Relaxed surfaces of NaNiO2 (C2/m)

Miller indices refer to the conventional cell with roughly a = 5.3 Å, b = 2.9 Å, c = 5.6 Å, beta = 110.5°. A slab's termination, or an adsorbate's site, needn't be the most stable one. Unless it was free, the lattice is the bulk crystal's, which may come from another functional.

A (10-1) slab with OH added as an adsorbate (1 H, 8 Na, 8 Ni and 17 O atoms, net moment 1 μB), relaxed in r2SCAN+U with the first 8 atoms held:
34
Lattice="5.6622 0 0 0 6.1888 0 0 0 21.6985" pbc="T T F"
Na 1.413 4.772 6.09
Na 4.244 4.772 6.09
O 2.829 2.915 6.197
O 5.66 2.915 6.197
O 2.828 0.413 6.322
O 5.659 0.413 6.321
Ni 1.413 1.677 6.352
Ni 4.244 1.677 6.352
O 1.412 1.482 8.417
O 4.245 1.482 8.422
Ni 2.828 0.202 8.472
Ni 5.659 0.204 8.465
Na 2.829 3.333 8.46
Na 5.658 3.331 8.487
O 1.407 5.13 8.526
O 4.248 5.13 8.527
O 2.829 0.046 10.633
O 5.659 0.028 10.654
Na 1.402 1.828 10.715
Na 4.253 1.828 10.748
Ni 1.411 4.971 10.726
Ni 4.244 4.972 10.727
O 2.829 3.702 10.753
O 5.655 3.675 10.904
Ni 2.819 3.54 12.81
O 1.421 4.808 12.801
O 4.227 4.809 12.814
O 1.411 2.307 12.918
Ni 5.659 3.567 12.91
O 4.24 2.316 12.987
Na 2.822 0.45 13.104
Na 0.003 0.414 13.349
O 0.041 3.7 14.717
H 4.865 3.297 14.977

A (10-1) slab with O added as an adsorbate (8 Na, 8 Ni and 17 O atoms), relaxed in r2SCAN+U with the first 8 atoms held:
33
Lattice="5.6622 0 0 0 6.1888 0 0 0 21.6985" pbc="T T F"
Na 1.413 4.772 6.09
Na 4.244 4.772 6.09
O 2.829 2.915 6.197
O 5.66 2.915 6.197
O 2.828 0.413 6.322
O 5.659 0.413 6.321
Ni 1.413 1.677 6.352
Ni 4.244 1.677 6.352
O 1.413 1.48 8.418
O 4.244 1.478 8.424
Ni 0.002 0.203 8.47
Ni 2.834 0.203 8.469
Na 0.002 3.334 8.472
Na 2.836 3.333 8.473
O 1.424 5.136 8.525
O 4.254 5.132 8.534
O 0.004 0.029 10.662
O 2.836 0.03 10.669
Na 1.423 1.805 10.7
Ni 1.425 4.967 10.737
Ni 4.256 4.964 10.729
Na 4.257 1.817 10.754
O 0.022 3.683 10.788
O 2.837 3.682 10.787
Ni 2.868 3.543 12.849
Ni 5.657 3.545 12.851
O 1.429 4.789 12.871
O 4.259 4.792 12.888
O 1.432 2.289 12.962
O 4.266 2.288 12.984
Na 2.872 0.371 13.29
Na 5.641 0.355 13.338
O 1.418 1.82 14.301

A (10-1) slab with O added as an adsorbate (8 Na, 8 Ni and 17 O atoms), relaxed in r2SCAN+U with the first 8 atoms held:
33
Lattice="5.6622 0 0 0 6.1888 0 0 0 21.6985" pbc="T T F"
Na 1.413 4.772 6.09
Na 4.244 4.772 6.09
O 2.829 2.915 6.197
O 5.66 2.915 6.197
O 2.828 0.413 6.322
O 5.659 0.413 6.321
Ni 1.413 1.677 6.352
Ni 4.244 1.677 6.352
O 1.415 1.486 8.4
O 4.243 1.517 8.395
Ni 0.002 0.238 8.512
Ni 2.832 0.235 8.506
Na 2.838 3.341 8.466
Na 5.657 3.337 8.504
O 4.254 5.185 8.531
O 1.414 5.124 8.716
O 0.09 0.124 10.624
O 2.748 0.124 10.616
Na 1.418 1.882 10.723
Na 4.26 1.861 10.688
O 2.759 3.681 10.696
Ni 1.424 5.01 10.668
Ni 4.252 5.022 10.669
O 0.08 3.67 10.831
O 1.448 4.893 12.555
Ni 2.865 3.594 12.723
O 4.256 4.856 12.739
Ni 0.03 3.627 12.792
O 4.288 2.382 12.888
Na 2.862 0.521 13.042
O 1.457 2.39 12.958
Na 0.03 0.493 13.233
O 0.048 3.888 14.541

A (10-1) slab with O added as an adsorbate (8 Na, 8 Ni and 17 O atoms, net moment 2 μB), relaxed in r2SCAN+U with the first 8 atoms held:
33
Lattice="5.6622 0 0 0 6.1888 0 0 0 21.6985" pbc="T T F"
Na 1.413 4.772 6.09
Na 4.244 4.772 6.09
O 2.829 2.915 6.197
O 5.66 2.915 6.197
O 2.828 0.413 6.322
O 5.659 0.413 6.321
Ni 1.413 1.677 6.352
Ni 4.244 1.677 6.352
O 1.412 1.481 8.419
O 4.245 1.481 8.419
Ni 2.829 0.202 8.472
Ni 5.66 0.203 8.466
Na 2.828 3.334 8.461
Na 5.66 3.333 8.486
O 1.409 5.13 8.528
O 4.248 5.13 8.528
O 2.829 0.045 10.642
O 5.66 0.028 10.654
Na 1.403 1.825 10.726
Na 4.255 1.825 10.726
Ni 1.412 4.973 10.731
Ni 4.246 4.973 10.731
O 2.829 3.705 10.759
O 5.66 3.679 10.895
Ni 2.829 3.534 12.814
O 1.421 4.8 12.83
O 4.239 4.8 12.83
O 1.42 2.301 12.936
O 4.238 2.301 12.936
Ni 5.66 3.549 12.9
Na 2.829 0.441 13.101
Na 5.66 0.444 13.41
O 0 3.564 14.666

A (10-1) slab with O2H added as an adsorbate (1 H, 8 Na, 8 Ni and 18 O atoms, net moment 1 μB), relaxed in r2SCAN+U with the first 8 atoms held:
35
Lattice="5.6622 0 0 0 6.1888 0 0 0 21.6985" pbc="T T F"
Na 1.413 4.772 6.09
Na 4.244 4.772 6.09
O 2.829 2.915 6.197
O 5.66 2.915 6.197
O 2.828 0.413 6.322
O 5.659 0.413 6.321
Ni 1.413 1.677 6.352
Ni 4.244 1.677 6.352
O 1.412 1.48 8.419
O 4.245 1.481 8.419
Ni 0.003 0.204 8.468
Ni 2.834 0.201 8.474
Na 0.004 3.334 8.486
Na 2.835 3.337 8.463
O 1.419 5.132 8.531
O 4.26 5.133 8.53
O 2.835 0.039 10.649
O 0.004 0.029 10.673
Na 1.419 1.831 10.711
Na 4.261 1.833 10.713
Ni 1.425 4.971 10.744
Ni 4.257 4.97 10.745
O 2.846 3.705 10.764
O 0.018 3.684 10.893
Ni 2.852 3.507 12.824
O 1.438 2.273 12.909
O 4.267 2.28 12.922
Ni 0.027 3.527 12.919
O 1.442 4.781 12.87
O 4.252 4.777 12.855
Na 2.853 0.442 13.106
Na 0.01 0.434 13.201
O 5.605 3.58 14.78
O 1.166 3.429 15.428
H 1.521 4.33 15.459

A (10-1) slab with O2H added as an adsorbate (1 H, 8 Na, 8 Ni and 18 O atoms, net moment 1 μB), relaxed in r2SCAN+U with the first 8 atoms held:
35
Lattice="5.6622 0 0 0 6.1888 0 0 0 21.6985" pbc="T T F"
Na 1.413 4.772 6.09
Na 4.244 4.772 6.09
O 2.829 2.915 6.197
O 5.66 2.915 6.197
O 2.828 0.413 6.322
O 5.659 0.413 6.321
Ni 1.413 1.677 6.352
Ni 4.244 1.677 6.352
O 1.412 1.478 8.42
O 4.245 1.478 8.421
Ni 0.002 0.201 8.467
Ni 2.834 0.2 8.473
Na 0.003 3.329 8.486
Na 2.835 3.332 8.461
O 1.419 5.128 8.525
O 4.259 5.128 8.531
O 2.836 0.039 10.638
O 0.004 0.022 10.657
Na 1.411 1.822 10.725
Na 4.268 1.824 10.734
Ni 1.424 4.967 10.73
Ni 4.257 4.968 10.732
O 2.848 3.699 10.76
O 0.011 3.675 10.898
Ni 2.849 3.522 12.815
O 1.444 4.797 12.811
O 4.252 4.79 12.84
O 1.44 2.291 12.931
Ni 0.029 3.555 12.911
O 4.273 2.299 12.957
Na 2.848 0.444 13.064
Na 0.023 0.422 13.404
O 0.174 3.54 14.755
O 5.425 4.759 15.327
H 4.477 4.609 15.468

A (10-1) slab with O2H added as an adsorbate (1 H, 8 Na, 8 Ni and 18 O atoms, net moment 3 μB), relaxed in r2SCAN+U with the first 8 atoms held:
35
Lattice="5.6622 0 0 0 6.1888 0 0 0 21.6985" pbc="T T F"
Na 1.413 4.772 6.09
Na 4.244 4.772 6.09
O 2.829 2.915 6.197
O 5.66 2.915 6.197
O 2.828 0.413 6.322
O 5.659 0.413 6.321
Ni 1.413 1.677 6.352
Ni 4.244 1.677 6.352
O 1.413 1.481 8.418
O 4.245 1.481 8.418
Ni 0.003 0.204 8.469
Ni 2.834 0.203 8.474
Na 0.004 3.335 8.486
Na 2.835 3.338 8.464
O 1.419 5.133 8.534
O 4.259 5.133 8.531
O 2.836 0.037 10.647
O 0.004 0.034 10.669
Na 1.42 1.831 10.71
Na 4.261 1.834 10.713
Ni 1.426 4.972 10.737
Ni 4.258 4.97 10.739
O 2.846 3.704 10.766
O 0.019 3.69 10.88
Ni 2.851 3.5 12.817
O 4.246 4.772 12.845
O 1.439 2.269 12.909
O 4.265 2.274 12.919
Ni 0.022 3.522 12.915
O 1.445 4.775 12.875
Na 2.851 0.437 13.114
Na 0.009 0.425 13.201
O 5.595 3.612 14.784
H 1.573 4.3 15.344
O 1.143 3.433 15.439

A (10-1) slab with O2H added as an adsorbate (1 H, 8 Na, 8 Ni and 18 O atoms, net moment 1 μB), relaxed in r2SCAN+U with the first 8 atoms held:
35
Lattice="5.6622 0 0 0 6.1888 0 0 0 21.6985" pbc="T T F"
Na 1.413 4.772 6.09
Na 4.244 4.772 6.09
O 2.829 2.915 6.197
O 5.66 2.915 6.197
O 2.828 0.413 6.322
O 5.659 0.413 6.321
Ni 1.413 1.677 6.352
Ni 4.244 1.677 6.352
O 1.412 1.48 8.419
O 4.246 1.48 8.421
Ni 2.828 0.201 8.473
Ni 5.659 0.201 8.465
Na 2.828 3.331 8.462
Na 5.658 3.33 8.485
O 1.408 5.127 8.525
O 4.247 5.127 8.527
O 2.83 0.044 10.631
O 5.66 0.024 10.649
Na 1.398 1.825 10.723
Na 4.257 1.826 10.738
Ni 1.411 4.97 10.727
Ni 4.244 4.97 10.73
O 2.827 3.701 10.757
O 5.651 3.675 10.901
Ni 2.827 3.53 12.815
O 1.426 4.807 12.805
O 4.235 4.798 12.836
O 1.411 2.3 12.933
Ni 0.007 3.564 12.91
O 4.246 2.306 12.963
Na 2.828 0.453 13.052
Na 0.006 0.433 13.421
O 0.15 3.581 14.755
O 5.437 4.827 15.298
H 4.493 4.694 15.467

A (10-1) slab (8 Na, 8 Ni and 16 O atoms), relaxed in r2SCAN+U with the first 8 atoms held:
32
Lattice="5.6622 0 0 0 6.1888 0 0 0 21.6985" pbc="T T F"
Na 1.413 4.772 6.09
Na 4.244 4.772 6.09
O 2.829 2.915 6.197
O 5.66 2.915 6.197
O 2.828 0.413 6.322
O 5.659 0.413 6.321
Ni 1.413 1.677 6.352
Ni 4.244 1.677 6.352
O 1.413 1.482 8.42
O 4.244 1.481 8.42
Ni 2.828 0.205 8.469
Ni 5.659 0.205 8.469
Na 2.828 3.335 8.469
Na 5.659 3.335 8.468
O 1.412 5.135 8.528
O 4.243 5.135 8.528
O 2.828 0.028 10.666
O 5.659 0.027 10.667
Na 1.412 1.829 10.727
Na 4.243 1.829 10.728
Ni 1.412 4.958 10.727
Ni 4.243 4.958 10.727
O 2.827 3.681 10.777
O 5.658 3.681 10.776
Ni 2.827 3.485 12.845
Ni 5.658 3.485 12.844
O 1.412 4.749 12.875
O 4.243 4.749 12.876
O 1.411 2.247 13
O 4.242 2.247 13
Na 2.827 0.39 13.107
Na 5.658 0.39 13.105
